Relaxed surfaces of AgSb2Te3Cl (P21/m)

Miller indices refer to the conventional cell with roughly a = 8.6 Å, b = 4.3 Å, c = 12.0 Å, beta = 105.2°. A slab's termination, or an adsorbate's site, needn't be the most stable one. Unless it was free, the lattice is the bulk crystal's, which may come from another functional.

A (001) slab (2 Ag, 2 Cl, 4 Sb and 6 Te atoms), relaxed in r2SCAN+rVV10 with the first 6 atoms held:
14
Lattice="4.2207 0 0 0 8.4424 0 0 0 23.7473" pbc="T T F"
Ag 3.165 1.007 10.014
Te 1.055 7.148 10.168
Sb 3.165 5.032 10.908
Te 1.055 2.796 11.102
Te 3.165 0.105 13.121
Cl 1.055 5.45 13.778
Te 3.165 0.519 7.144
Sb 1.055 6.753 7.416
Te 3.165 4.508 8.102
Ag 1.055 2.224 8.335
Sb 1.055 1.857 14.366
Sb 3.165 6.724 15.313
Cl 3.165 3.027 15.77
Te 1.055 8.367 16.584

A (012) slab (8 Ag, 8 Cl, 16 Sb and 24 Te atoms), relaxed in r2SCAN+rVV10 with the first 20 atoms held:
56
Lattice="8.4424 0 0 -3.1896 14.1586 0 0 0 28.3889" pbc="T T F"
Te 5.647 6.142 12.184
Te 3.959 9.784 12.26
Te 5.358 13.412 12.326
Te -0.105 3.262 12.674
Te 1.294 6.891 12.741
Te -0.394 10.533 12.816
Sb 6.629 1.069 13.674
Ag 6.26 8.401 13.862
Cl 2.993 1.477 13.977
Sb 3.411 5.04 13.994
Sb 1.842 9.119 14.395
Cl 2.26 12.682 14.412
Ag -1.007 5.758 14.527
Sb -1.376 13.089 14.715
Te 5.647 3.626 15.573
Te 3.959 7.267 15.648
Te 5.358 10.896 15.715
Te -0.105 0.746 16.063
Te 1.294 4.375 16.129
Te -0.394 8.016 16.205
Cl 2.56 6.511 7.253
Sb 3.216 9.895 7.405
Sb 1.579 4.296 7.957
Te 5.464 8.427 8.394
Te 3.487 12.477 8.402
Ag -1.203 10.461 8.559
Te 0.042 1.656 8.941
Te -0.515 13.058 9.211
Te -0.329 5.751 9.328
Te 1.246 9.365 9.389
Cl 3.178 4.061 9.785
Ag 5.432 11.661 10.187
Sb 6.735 3.499 10.355
Sb 1.646 11.908 10.723
Sb 3.395 7.495 10.77
Ag -1.867 9.04 10.989
Cl 5.358 0.809 11.181
Sb 1.778 1.239 11.175
Sb 3.474 12.919 17.214
Cl -0.106 13.349 17.208
Ag 7.12 5.119 17.4
Sb 1.857 6.664 17.619
Sb 3.607 2.251 17.666
Sb -1.482 10.66 18.034
Ag -0.179 2.497 18.202
Cl 2.075 10.097 18.604
Te 4.007 4.793 19
Te 5.582 8.408 19.061
Te 5.767 1.101 19.178
Te 5.211 12.503 19.448
Ag 6.456 3.697 19.83
Te 1.766 1.681 19.987
Te -0.211 5.732 19.995
Sb 3.674 9.863 20.432
Sb 2.037 4.264 20.984
Cl 2.693 7.648 21.135

A (012) slab (12 Ag, 12 Cl, 24 Sb and 36 Te atoms), relaxed in r2SCAN+rVV10 with the first 20 atoms held:
84
Lattice="8.4424 0 0 -3.1896 14.1586 0 0 0 35.1659" pbc="T T F"
Te 5.647 3.626 15.573
Te 3.959 7.267 15.648
Te 5.358 10.896 15.715
Te -0.105 0.746 16.063
Te 1.294 4.375 16.129
Te -0.394 8.016 16.205
Sb 3.439 12.711 17.063
Ag 6.26 5.885 17.25
Sb 3.411 2.524 17.383
Cl -0.197 13.119 17.366
Sb 1.842 6.602 17.783
Cl 2.26 10.165 17.8
Ag 7.435 3.241 17.916
Sb -1.376 10.573 18.103
Te 5.647 1.11 18.961
Te 3.959 4.751 19.037
Te 5.358 8.38 19.103
Te 1.294 1.859 19.518
Te 5.147 12.388 19.451
Te -0.394 5.5 19.593
Cl 2.512 6.398 7.196
Sb 3.198 9.829 7.319
Sb 1.556 4.195 7.937
Te 5.399 8.325 8.329
Te 3.521 12.406 8.326
Ag -1.312 10.365 8.631
Te -0.036 1.576 8.962
Te -0.606 12.974 9.161
Te -0.353 5.674 9.283
Te 1.216 9.312 9.298
Cl 3.135 3.976 9.776
Ag 5.36 11.631 10.277
Sb 6.716 3.494 10.417
Sb 1.631 11.868 10.6
Sb 3.358 7.469 10.721
Ag -1.914 8.843 10.999
Sb 1.693 1.106 11.139
Cl 5.282 0.734 11.233
Te 5.651 6.144 12.112
Te 3.875 9.814 12.159
Te 5.299 13.358 12.467
Te -0.077 3.145 12.694
Te 1.243 6.845 12.715
Te -0.397 10.493 12.669
Sb 6.512 1.03 13.702
Ag 6.13 8.508 13.882
Sb 3.353 5.053 14.041
Cl 2.97 1.418 14.124
Sb 1.685 9.176 14.263
Cl 2.228 12.655 14.382
Ag -1.115 5.824 14.516
Sb -1.312 13.145 14.812
Sb 3.375 10.14 20.354
Ag 6.368 3.302 20.65
Cl -0.165 10.629 20.784
Sb 0.379 14.108 20.903
Cl 2.283 7.708 21.042
Sb 1.9 4.073 21.125
Ag 7.565 0.618 21.284
Sb -1.259 8.096 21.464
Te 4.01 2.28 22.451
Te 5.33 5.981 22.472
Te 2.46 12.792 22.497
Te 5.206 9.927 22.699
Te -1.812 13.47 23.007
Te -0.398 2.982 23.054
Cl -0.029 8.392 23.933
Sb 3.56 8.02 24.027
Ag 7.167 0.283 24.166
Sb 1.895 1.657 24.445
Sb 0.432 11.417 24.566
Sb 6.98 5.632 24.749
Ag 5.146 11.654 24.889
Cl 2.118 5.15 25.39
Te 5.606 3.452 25.883
Te 0.847 13.973 25.868
Te 2.669 10.31 26.005
Te 5.288 7.55 26.204
Ag 3.376 12.919 26.535
Te -0.146 0.801 26.837
Te -1.458 10.878 26.84
Sb 3.697 4.931 27.229
Sb -1.135 13.456 27.847
Cl 2.741 2.728 27.97

A (31-1) slab (10 Ag, 10 Cl, 20 Sb and 30 Te atoms), relaxed in r2SCAN+rVV10 with the first 26 atoms held:
70
Lattice="12.5379 0 0 6.4102 13.8025 0 0 0 26.0645" pbc="T T F"
Sb 2.024 3.073 10.954
Cl 14.118 5.937 11.099
Te 1.935 0.134 11.236
Te 13.787 11.586 11.159
Te 9.956 10.396 11.311
Sb 12.332 8.958 11.843
Sb 8.037 8.057 11.881
Te 10.413 6.618 12.413
Te 12.024 3.078 12.488
Te 6.582 5.429 12.565
Cl 6.251 11.078 12.625
Sb 11.935 0.139 12.77
Ag 6.403 2.482 12.912
Ag 8.977 3.942 13.152
Sb 3.445 6.285 13.294
Cl 15.539 9.149 13.44
Te 8.798 0.995 13.499
Te 3.356 3.346 13.577
Te 11.377 13.608 13.652
Sb 9.458 11.269 14.222
Sb 13.753 12.17 14.183
Te 13.444 6.29 14.828
Te 11.834 9.83 14.753
Te 8.003 8.641 14.906
Cl 1.262 0.487 14.965
Sb 13.355 3.351 15.111
Te 7.338 0.084 7.039
Sb 5.073 1.605 7.415
Cl 15.21 6.471 7.564
Te 15.813 10.408 7.62
Te 10.109 12.954 7.693
Ag 13.171 11.369 8.179
Te 6.998 11.003 8.27
Sb 7.427 13.77 8.537
Ag 9.414 9.697 8.629
Te 12.054 8.716 8.685
Cl 13.056 3.042 8.771
Te 8.402 7.016 8.854
Sb 15.022 8.182 9.178
Sb 10.741 5.702 9.664
Ag 7.809 0.401 9.809
Sb 6.61 4.818 9.774
Cl 4.998 7.734 9.946
Te 8.993 3.372 10.001
Sb 17.254 10.916 10.092
Te 17.029 13.756 10.121
Ag 11.491 12.753 10.164
Te 5.247 1.934 10.267
Te 10.133 4.49 15.798
Te 4.761 6.47 15.944
Ag 10.299 7.473 15.9
Sb 4.536 9.311 15.973
Te 6.386 3.052 16.064
Cl 16.792 12.493 16.119
Sb 8.769 1.606 16.29
Ag 7.571 6.024 16.255
Sb 4.639 0.722 16.4
Sb 6.768 12.045 16.886
Te 13.388 13.21 17.21
Cl 2.324 3.382 17.293
Ag 12.376 10.53 17.435
Te 9.736 11.51 17.38
Sb 14.362 6.456 17.528
Te 14.791 9.224 17.794
Ag 8.619 8.857 17.886
Te 11.681 7.272 18.372
Te 5.977 9.818 18.444
Cl 6.579 13.756 18.501
Sb 10.307 4.819 18.649
Te 8.042 6.34 19.026

A (31-1) slab (16 Ag, 16 Cl, 32 Sb and 48 Te atoms), relaxed in r2SCAN+rVV10 with the first 26 atoms held:
112
Lattice="12.5379 0 0 6.4102 13.8025 0 0 0 33.0861" pbc="T T F"
Te 13.444 6.29 14.828
Te 11.834 9.83 14.753
Te 8.003 8.641 14.906
Cl 1.262 0.487 14.965
Sb 13.355 3.351 15.111
Ag 7.824 5.694 15.253
Ag 10.397 7.154 15.493
Sb 4.866 9.497 15.635
Te 10.219 4.207 15.84
Cl 16.959 12.361 15.78
Te 4.777 6.558 15.917
Te 6.387 3.018 15.992
Sb 8.763 1.579 16.524
Sb 4.468 0.678 16.562
Te 13.255 13.042 17.094
Te 14.865 9.502 17.169
Te 9.423 11.853 17.246
Cl 2.683 3.699 17.306
Sb 14.776 6.563 17.451
Ag 9.244 8.906 17.593
Ag 11.818 10.366 17.833
Sb 6.286 12.709 17.975
Cl 11.97 1.77 18.121
Te 11.639 7.419 18.18
Te 7.808 6.23 18.333
Te 6.197 9.77 18.258
Te 7.48 0.165 6.974
Sb 5.191 1.625 7.449
Cl 15.006 6.455 7.605
Te 15.865 10.306 7.595
Te 10.295 12.965 7.838
Te 7.039 11.174 8.057
Ag 13.293 11.529 8.187
Sb 1.217 0.069 8.549
Te 11.973 9.005 8.6
Ag 9.31 9.789 8.667
Cl 12.758 3.188 8.894
Te 8.188 7.172 8.882
Sb 14.938 8.171 9.225
Sb 10.562 5.816 9.499
Sb 6.567 4.714 9.702
Ag 7.794 0.184 9.802
Te 9.02 3.417 9.824
Sb 17.372 10.945 9.93
Cl 4.77 7.609 10.026
Te 17.048 13.764 10.01
Te 5.416 1.95 10.289
Ag 11.63 12.749 10.398
Sb 1.826 3.242 10.917
Cl 13.849 5.952 11.109
Te 14.004 11.452 11.244
Te 1.957 0.257 11.285
Te 9.809 10.539 11.396
Sb 12.24 9.107 11.587
Sb 7.954 8.131 11.895
Te 10.305 6.607 12.27
Te 11.97 3.104 12.515
Te 6.502 5.385 12.489
Cl 6.355 11.214 12.648
Sb 11.89 0.083 12.688
Ag 6.387 2.466 13.116
Ag 8.966 3.917 13.114
Sb 3.449 6.238 13.362
Te 8.8 1.006 13.548
Cl 15.588 9.166 13.499
Te 3.349 3.355 13.61
Te 11.439 13.57 13.566
Sb 13.816 12.137 14.13
Sb 9.515 11.351 14.258
Sb 10.127 4.709 18.828
Sb 5.825 3.923 18.956
Te 4.432 1.252 19.538
Te 8.203 2.49 19.52
Te 16.293 12.705 19.476
Cl 4.054 6.894 19.587
Sb 16.193 9.822 19.724
Ag 10.676 12.143 19.972
Ag 13.255 13.594 19.97
Sb 1.342 2.174 20.398
Cl 13.286 4.846 20.438
Te 13.14 10.675 20.597
Te 7.672 12.956 20.571
Te 9.337 9.453 20.816
Sb 11.688 7.929 21.191
Sb 7.402 6.954 21.499
Te 9.832 5.521 21.69
Te 11.275 2 21.801
Te 5.638 4.608 21.842
Cl 5.793 10.108 21.977
Sb 17.816 12.818 22.169
Ag 8.012 3.311 22.688
Te 7.816 0.308 22.797
Te 2.594 2.296 23.076
Cl 14.872 8.451 23.06
Sb 14.807 5.115 23.156
Ag 5.437 2.073 23.284
Te 10.622 12.643 23.262
Sb 13.075 11.346 23.384
Sb 9.08 10.244 23.587
Sb 4.703 7.889 23.861
Te 11.454 8.889 24.204
Cl 6.884 12.872 24.192
Ag 10.332 6.272 24.419
Sb 12.015 2.189 24.537
Te 7.669 7.056 24.486
Ag 6.349 4.531 24.899
Te 12.602 4.886 25.029
Te 9.346 3.095 25.248
Te 3.777 5.754 25.491
Cl 4.636 9.605 25.481
Sb 8.04 0.632 25.638
Te 5.752 2.092 26.112

A (31-2) slab (10 Ag, 10 Cl, 20 Sb and 30 Te atoms), relaxed in r2SCAN+rVV10 with the first 24 atoms held:
70
Lattice="13.2143 0 0 5.8141 13.298 0 0 0 25.4524" pbc="T T F"
Te 11.613 8.218 10.911
Sb 9.258 10.001 10.869
Sb 3.049 4.555 11.097
Te 5.653 5.656 11.058
Cl 6.735 11.355 11.337
Te 4.445 1.902 11.81
Ag 7.109 2.996 11.818
Ag 6.765 0.049 11.931
Te 9.429 1.142 11.939
Cl 12.953 4.988 12.411
Te 14.035 10.687 12.691
Sb 16.639 11.788 12.652
Te 8.075 8.125 12.838
Sb 10.431 6.342 12.88
Te 10.265 11.486 13.216
Sb 7.91 13.27 13.174
Sb 14.915 7.823 13.402
Te 4.305 8.925 13.363
Cl 12.787 1.326 13.642
Te 3.097 5.171 14.115
Ag 5.761 6.264 14.123
Ag 5.417 3.318 14.236
Te 8.081 4.411 14.244
Cl 11.605 8.256 14.716
Te 12.259 9.078 6.735
Ag 14.842 8.577 7.018
Te 4.165 7.834 7.316
Cl 6.291 12.27 7.763
Te 3.529 3.899 7.991
Te 12.563 5.093 8.048
Ag 15.13 6.073 8.001
Te 10.651 1.552 8.134
Sb 6.039 5.072 8.244
Sb 10.801 7.254 8.34
Te 6.859 2.314 8.525
Ag 13.771 10.567 8.593
Sb 4.359 1.164 8.998
Cl 7.766 8.495 9.12
Ag 8.507 0.038 9.365
Cl 1.13 1.926 9.59
Sb 18.361 13.294 9.554
Te 16.282 11.052 9.662
Te 11.706 12.028 9.651
Sb 4.607 8.553 10.041
Sb 11.592 3.41 10.217
Te 9.23 4.928 10.575
Te 15.219 7.431 10.571
Te 6.901 0.824 14.933
Sb 9.634 1.696 14.889
Te 6.695 11.338 15.103
Sb 9.123 9.695 15.202
Te 3.173 1.414 15.542
Sb 13.623 11.085 15.55
Sb 13.896 3.169 15.7
Te 16.195 12.228 15.693
Cl 11.496 4.383 15.957
Ag 4.012 8.728 16.143
Sb 13.339 6.722 16.573
Te 6.419 7.457 16.692
Ag 4.037 6.019 16.877
Cl 10.375 11.345 16.921
Sb 8.151 4.917 17.079
Te 14.826 9.056 17.302
Sb 7.641 12.904 17.306
Te 12.863 1.315 17.571
Te 5.662 3.769 17.672
Sb 6.679 1.106 17.787
Te 9.209 2.196 17.939
Te 14.975 4.835 17.924
Cl 11.69 7.121 18.235

A (212) slab (10 Ag, 10 Cl, 20 Sb and 30 Te atoms), relaxed in r2SCAN+rVV10 with the first 28 atoms held:
70
Lattice="11.9386 0 0 3.713 14.0305 0 0 0 26.5261" pbc="T T F"
Sb 3.521 0.116 10.958
Te 2.164 2.744 11.184
Cl 5.847 1.802 11.365
Ag 14.126 8.395 11.619
Te 11.006 8.6 11.6
Te 10.708 4.62 12.036
Sb 8.017 9.201 12.03
Sb 7.634 4.829 12.078
Te 4.944 9.41 12.072
Te 4.646 5.431 12.508
Ag 1.526 5.635 12.489
Cl 9.805 12.228 12.743
Te 13.488 11.287 12.924
Sb 12.131 13.914 13.15
Sb 4.25 12.397 13.376
Te 11.118 0.994 13.602
Cl 2.862 0.053 13.783
Ag 11.141 6.646 14.037
Te 8.022 6.85 14.018
Sb 5.033 7.451 14.448
Te 7.724 2.871 14.454
Sb 4.65 3.08 14.496
Te 13.898 7.661 14.49
Te 1.661 3.681 14.926
Ag 10.48 3.886 14.907
Cl 6.821 10.479 15.161
Te 10.504 9.537 15.342
Sb 9.146 12.165 15.568
Sb 13.999 8.25 7.347
Te 4.916 8.125 7.381
Te 10.494 8.887 7.523
Ag 7.721 9.154 7.933
Cl 11.841 1.565 8.018
Te 3.813 0.591 8.139
Sb 2.641 3.236 8.429
Te 5.243 4.361 8.534
Sb 6.528 1.946 8.956
Te 13.993 10.392 9.086
Cl 8.628 3.469 9.24
Ag 5.384 10.139 9.218
Te 1.789 6.339 9.475
Sb 11.134 10.698 9.551
Sb 10.571 6.562 9.68
Te 7.904 11.253 9.816
Te 7.646 7.136 10.11
Ag 4.55 7.324 10.122
Cl 12.854 13.999 10.172
Sb 11.32 1.479 10.491
Te 4.587 12.989 10.519
Sb 13.286 10.802 16.035
Te 11.794 13.322 16.007
Ag 8.117 4.957 16.404
Te 5.022 5.145 16.416
Cl 3.526 12.312 16.354
Te 4.763 1.028 16.71
Sb 2.096 5.719 16.846
Sb 1.533 1.583 16.975
Te 10.879 5.942 17.051
Ag 7.284 2.142 17.308
Cl 4.039 8.812 17.286
Te 10.613 1.888 17.44
Sb 6.139 10.335 17.57
Te 7.424 7.92 17.992
Sb 10.027 9.045 18.097
Te 8.855 11.689 18.387
Cl 12.764 10.716 18.508
Ag 4.946 3.127 18.593
Te 2.173 3.394 19.003
Te 7.751 4.156 19.145
Sb 10.607 4.03 19.179

A (210) slab (8 Ag, 8 Cl, 16 Sb and 24 Te atoms), relaxed in r2SCAN+rVV10 with the first 14 atoms held:
56
Lattice="11.9386 0 0 -2.2556 11.5887 0 0 0 25.9395" pbc="T T F"
Sb 4.65 3.818 12.44
Te 11.118 1.55 12.498
Te 7.724 3.61 12.489
Ag 10.48 4.722 12.477
Sb 8.418 0.352 12.55
Te 1.661 4.544 12.58
Cl 3.836 10.238 12.884
Cl 2.862 0.769 13.055
Te 5.038 6.464 13.36
Te 7.519 9.458 13.441
Sb -1.719 10.656 13.389
Ag 8.157 6.286 13.462
Sb 2.049 7.19 13.499
Te -1.025 7.397 13.45
Te 9.994 7.21 6.731
Cl 7.699 0.46 7.141
Te 5.466 8.124 7.345
Ag -0.034 9 7.35
Te 1.717 10.996 7.406
Sb 8.16 8.732 8.185
Sb 4.307 10.528 8.574
Ag -0.355 6.835 9.052
Te 2.019 2.205 9.316
Te 4.674 4.915 9.603
Sb 11.42 1.171 9.701
Sb 7.745 4.223 9.708
Te 10.764 4.199 9.69
Ag 1.758 5.127 9.76
Cl 5.836 1.467 10.085
Cl 6.793 10.649 10.219
Sb 1.181 11.469 10.274
Te 1.905 7.909 10.423
Te -1.409 10.068 10.45
Te 8.041 6.966 10.478
Sb 4.952 7.537 10.496
Sb 1.749 3.471 15.438
Te 8.108 0.941 15.488
Te 4.797 3.096 15.515
Te 10.599 4.04 15.459
Cl 11.845 0.358 15.718
Sb 3.256 11.123 15.664
Cl 0.878 9.539 15.841
Ag 4.938 5.882 16.178
Sb -1.052 6.781 16.231
Te 7.875 6.812 16.248
Sb 7.214 9.847 16.238
Te 2.026 6.091 16.336
Te 4.68 8.804 16.626
Ag 7.053 4.181 16.886
Sb 2.391 0.487 17.368
Sb 10.477 2.275 17.753
Te 4.979 0.013 18.534
Ag 6.734 2.006 18.575
Te 1.231 2.881 18.599
Cl -0.999 10.544 18.792
Te 8.642 3.794 19.207

A (31-2) slab (10 Ag, 10 Cl, 20 Sb and 30 Te atoms), relaxed in r2SCAN+rVV10 with the first 28 atoms held:
70
Lattice="13.2143 0 0 5.8141 13.298 0 0 0 25.8115" pbc="T T F"
Sb 0.088 0.196 10.748
Te 8.257 11.71 10.79
Te 15.511 9.148 10.937
Sb 12.907 8.047 10.976
Cl 10.779 1.55 11.216
Te 14.303 5.395 11.689
Ag 3.753 6.488 11.697
Ag 3.41 3.541 11.81
Te 6.074 4.635 11.818
Cl 9.597 8.48 12.29
Sb 7.469 1.983 12.531
Te 4.865 0.881 12.57
Te 17.934 11.617 12.717
Sb 7.075 9.834 12.759
Te 1.095 1.681 13.095
Sb 11.954 3.464 13.053
Te 14.163 12.417 13.242
Sb 11.559 11.315 13.281
Cl 9.431 4.818 13.521
Te 12.955 8.663 13.994
Ag 15.619 9.757 14.002
Ag 15.276 6.81 14.115
Te 4.725 7.903 14.123
Cl 8.249 11.748 14.595
Sb 6.121 5.251 14.836
Te 3.517 4.15 14.875
Te 10.772 1.588 15.022
Sb 18.941 13.102 15.064
Te 14.056 11.087 7.233
Cl 10.644 2.565 7.799
Te 7.718 5.166 7.792
Te 3.211 5.568 7.815
Ag 11.71 9.751 7.817
Te 9.197 8.676 7.859
Te 13.194 7.35 8.098
Sb 15.669 8.653 8.081
Te 7.137 1.165 8.537
Sb 7.023 10.412 8.586
Sb 14.181 4.399 8.923
Cl 17.627 11.722 8.986
Te 2.326 1.9 9.202
Ag 5.346 4.733 9.166
Sb 8.951 3.176 9.359
Sb 14.353 12.194 9.82
Ag 4.961 1.981 9.952
Cl 10.923 5.585 9.982
Sb 8.62 6.841 10.001
Te 5.968 8.439 10.35
Te 11.852 10.944 10.434
Te 7.177 2.354 15.378
Te 13.061 4.859 15.461
Sb 10.408 6.457 15.811
Cl 8.105 7.713 15.83
Ag 14.067 11.317 15.86
Sb 4.675 1.104 15.992
Sb 10.078 10.122 16.452
Ag 13.682 8.565 16.645
Te 16.702 11.398 16.61
Cl 1.401 1.576 16.825
Sb 4.848 8.899 16.888
Sb 12.005 2.886 17.226
Te 11.891 12.133 17.274
Sb 3.359 4.645 17.731
Te 5.834 5.948 17.714
Ag 7.318 3.547 17.994
Te 9.831 4.622 17.953
Te 15.818 7.73 17.997
Te 11.311 8.132 18.019
Cl 8.384 10.733 18.013
Te 4.972 2.211 18.578

A (11-4) slab (10 Ag, 10 Cl, 20 Sb and 30 Te atoms), relaxed in r2SCAN+rVV10 with the first 28 atoms held:
70
Lattice="9.4387 0 0 -0.9636 17.782 0 0 0 27.7595" pbc="T T F"
Cl 4.403 1.925 12.027
Te 1.748 9.408 12.02
Te 8.117 1.119 12.211
Sb 4.513 4.807 12.336
Sb 8.243 10.215 12.438
Ag 0.409 14.321 12.445
Te 5.406 11.411 12.472
Ag 2.404 12.17 12.901
Te 6.846 15.08 12.875
Sb 4.009 16.276 12.908
Sb 8.702 3.902 13.01
Te 5.098 7.591 13.136
Cl 8.813 6.785 13.32
Te 1.065 17.083 13.326
Cl 2.515 4.828 14.44
Te -0.139 12.311 14.433
Te 6.23 4.022 14.624
Sb 2.626 7.71 14.75
Sb 6.356 13.118 14.852
Te 3.519 14.314 14.885
Ag 7.96 17.224 14.858
Te 5.922 0.201 15.288
Sb 3.085 1.397 15.321
Ag 0.517 15.074 15.315
Sb 6.815 6.805 15.423
Te 3.211 10.494 15.549
Te 0.141 2.204 15.739
Cl 6.925 9.688 15.733
Cl 7.397 14.1 7.476
Te 0.844 8.638 7.694
Sb 7.467 16.612 7.756
Te 4.809 11.565 8.218
Ag 3.427 9.231 8.322
Sb 7.916 10.422 8.259
Te 8.948 1.953 8.374
Cl 5.468 16.617 9.149
Te 3.717 6.607 9.468
Te -0.101 16.139 9.738
Sb 6.586 2.088 9.965
Sb 1.047 7.211 10.112
Te 7.36 8.476 10.131
Ag 2.847 11.299 10.229
Te -0.646 12.146 10.398
Sb 5.782 13.308 10.422
Sb 1.114 1.041 10.651
Te 7.009 4.791 10.731
Ag 4.683 9.083 10.722
Te 2.938 14.202 10.858
Cl 1.263 4.008 11.135
Cl 0.626 7.605 16.624
Te 7.426 15.192 16.901
Ag 6.645 2.529 17.037
Te 4.319 6.821 17.028
Sb 0.775 10.571 17.108
Sb 4.582 16.086 17.338
Te 1.572 17.248 17.362
Ag 8.481 0.313 17.53
Te 3.968 3.137 17.628
Sb 0.842 4.402 17.648
Sb 4.742 9.525 17.794
Te 1.026 13.255 18.022
Te 7.611 5.005 18.291
Cl 4.897 12.777 18.61
Ag 7.901 2.381 19.438
Te 2.38 9.659 19.386
Te 6.519 0.047 19.541
Sb 3.412 1.19 19.501
Sb 2.898 12.783 20.003
Te 1.046 2.975 20.066
Cl 2.967 15.295 20.283

A (211) slab (8 Ag, 8 Cl, 16 Sb and 24 Te atoms), relaxed in r2SCAN+rVV10 with the first 20 atoms held:
56
Lattice="11.9386 0 0 0.7287 12.5167 0 0 0 25.1279" pbc="T T F"
Sb 4.25 12.419 10.499
Cl 5.847 1.635 10.572
Te 10.708 4.53 10.687
Sb 7.634 4.743 10.687
Ag 1.526 5.613 10.935
Te 4.646 5.416 10.993
Te 8.022 7.101 12.201
Ag 11.141 6.903 12.258
Sb 5.033 7.774 12.506
Te 1.96 7.987 12.507
Cl 6.821 10.882 12.621
Sb 8.418 0.098 12.694
Te 11.118 1.274 12.924
Te 10.504 9.993 12.98
Sb 1.265 11.17 13.21
Cl 2.862 0.386 13.283
Te 7.724 3.28 13.397
Sb 4.65 3.494 13.398
Ag 10.48 4.364 13.646
Te 1.661 4.167 13.703
Cl 11.765 0.973 7.281
Te 5.129 3.721 7.364
Sb 2.514 2.642 7.475
Te 4.456 12.492 7.625
Te 1.852 5.909 7.967
Sb 6.434 1.391 8.142
Sb 10.861 5.894 8.155
Te 7.62 6.622 8.17
Cl 8.574 2.857 8.262
Ag 4.769 6.789 8.469
Te 11.055 8.429 9.246
Ag 2.432 8.124 9.546
Sb 11.338 1.125 9.772
Sb 8.224 8.788 9.806
Te 4.948 9.32 9.839
Cl 9.818 12.017 9.841
Te 1.63 11.185 10.144
Te 2.076 2.519 10.266
Te 5.046 5.881 14.88
Ag 8.115 5.58 15.097
Cl 4.045 9.537 15.108
Sb 6.156 11.11 15.055
Sb 2.104 6.551 15.192
Te 10.898 6.751 15.296
Te 8.082 0.061 15.57
Sb 10.105 9.954 15.811
Cl 0.89 11.495 15.787
Te 4.779 1.873 15.916
Te 7.534 8.79 15.88
Sb 1.578 2.514 16.138
Ag 7.243 3.07 16.406
Te 10.631 2.867 16.508
Ag 4.852 4.268 17.352
Te 2.129 4.704 17.781
Sb 10.612 5.299 17.802
Te 7.773 5.294 17.931

A (110) slab (6 Ag, 6 Cl, 12 Sb and 18 Te atoms), relaxed in r2SCAN+rVV10 with the first 16 atoms held:
42
Lattice="9.4387 0 0 -2.853 11.4562 0 0 0 25.2" pbc="T T F"
Te 4.956 6.781 10.508
Te 1.629 4.675 10.946
Cl 3.149 0.999 11.25
Sb 2.119 7.397 11.534
Te 8.873 1.588 11.83
Ag 8.066 4.722 11.817
Te -0.824 7.479 12.439
Sb -1.702 10.694 12.4
Sb 6.401 0.292 12.8
Te 5.523 3.507 12.761
Ag 6.071 6.264 13.383
Te 5.264 9.398 13.37
Sb 2.579 3.589 13.666
Cl 1.55 9.987 13.95
Te 3.069 6.311 14.254
Te -0.258 4.205 14.692
Te 3.475 5.171 7.107
Cl 4.892 1.582 7.935
Te 1.241 2.042 7.953
Sb 3.822 7.778 8.037
Ag 0.682 5.236 8.255
Te 1.081 8.067 8.69
Sb 2.994 0.04 8.91
Te 7.479 4.112 8.905
Sb 8.35 0.975 9.095
Sb 4.556 4.082 9.602
Te -2.354 9.892 9.622
Ag -1.426 6.753 9.761
Cl 3.289 10.428 10.404
Cl 1.409 0.558 14.796
Ag 6.124 4.234 15.439
Te 7.053 1.094 15.578
Sb 0.143 6.904 15.598
Sb 5.787 10.011 16.105
Te 6.658 6.874 16.295
Sb 1.705 10.946 16.29
Te 3.618 2.919 16.51
Ag 4.016 5.75 16.945
Sb 0.876 3.208 17.163
Te 3.457 8.944 17.247
Cl -0.193 9.404 17.265
Te 1.223 5.815 18.093

A (100) slab (8 Ag, 8 Cl, 16 Sb and 24 Te atoms), relaxed in r2SCAN+rVV10 with the first 26 atoms held:
56
Lattice="8.4413 0 0 0 11.8061 0 0 0 30.7418" pbc="T T F"
Te 3.165 7.457 12.047
Te 7.386 7.457 12.047
Sb 3.165 10.788 12.132
Sb 7.386 10.788 12.132
Te 3.165 1.678 13.369
Te 7.386 1.678 13.369
Ag 3.165 4.914 13.398
Ag 7.386 4.914 13.398
Ag 1.055 6.893 14.063
Ag 5.276 6.893 14.063
Te 1.055 10.128 14.092
Te 5.276 10.128 14.092
Sb 1.055 1.018 15.328
Sb 5.276 1.018 15.328
Te 1.055 4.349 15.413
Te 5.276 4.349 15.413
Te 3.165 7.663 16.237
Te 7.386 7.663 16.237
Cl 3.165 11.598 16.897
Cl 7.386 11.598 16.897
Sb 3.165 5.14 17.514
Sb 7.386 5.14 17.514
Sb 1.055 8.947 18.075
Sb 5.276 8.947 18.075
Cl 1.055 2.489 18.692
Cl 5.276 2.489 18.692
Sb 5.276 11.119 6.946
Te 5.276 2.101 7.212
Te 3.158 5.348 8.026
Te 7.394 5.348 8.026
Cl 3.49 10.363 8.314
Cl 7.061 10.363 8.314
Sb 3.238 2.924 9.414
Sb 7.314 2.924 9.414
Sb 1.055 6.572 9.873
Sb 5.276 6.659 9.956
Cl 1.055 0.234 10.558
Cl 5.276 0.489 10.69
Te 1.055 4.132 11.247
Te 5.276 4.076 11.199
Te 1.055 6.39 19.303
Te 5.276 6.403 19.293
Ag 1.055 11.781 19.936
Te 3.147 9.759 20.126
Te 7.404 9.759 20.126
Sb 3.25 2.113 20.925
Sb 7.301 2.113 20.925
Ag 5.276 10.955 21.352
Ag 2.492 7.777 21.835
Ag 8.06 7.777 21.835
Te 3.24 4.786 22.004
Te 7.312 4.786 22.004
Te 1.055 1.141 22.585
Te 5.276 1.32 22.859
Sb 1.055 4.483 23.706
Te 1.055 7.294 24.091

A (10-1) slab (4 Ag, 4 Cl, 8 Sb and 12 Te atoms), relaxed in r2SCAN+rVV10 with the first 10 atoms held:
28
Lattice="4.2207 0 0 0 12.5221 0 0 0 29.0646" pbc="T T F"
Te 1.055 1.237 12.71
Te 3.165 10.491 12.741
Sb 1.055 3.985 13.376
Sb 1.055 8.717 13.804
Cl 3.165 6.766 14.201
Ag 3.165 0.412 14.864
Te 3.165 3.223 15.487
Te 1.055 11.196 16.031
Ag 1.055 1.486 16.654
Cl 1.055 7.653 17.317
Te 3.165 7.157 7.546
Ag 3.165 4.216 8.163
Te 1.055 2.35 8.25
Ag 1.055 5.856 8.579
Cl 1.055 11.057 9.519
Sb 3.165 9.15 9.987
Sb 3.165 1.605 10.375
Te 1.055 7.434 11.167
Te 3.165 4.288 11.255
Sb 3.165 5.658 17.586
Sb 3.165 10.228 18.076
Te 1.055 3.86 18.609
Te 3.165 0.515 18.783
Te 1.055 9.994 20.322
Te 3.165 6.795 20.411
Sb 1.055 0.201 20.756
Sb 1.055 4.949 21.255
Cl 3.165 2.944 21.547
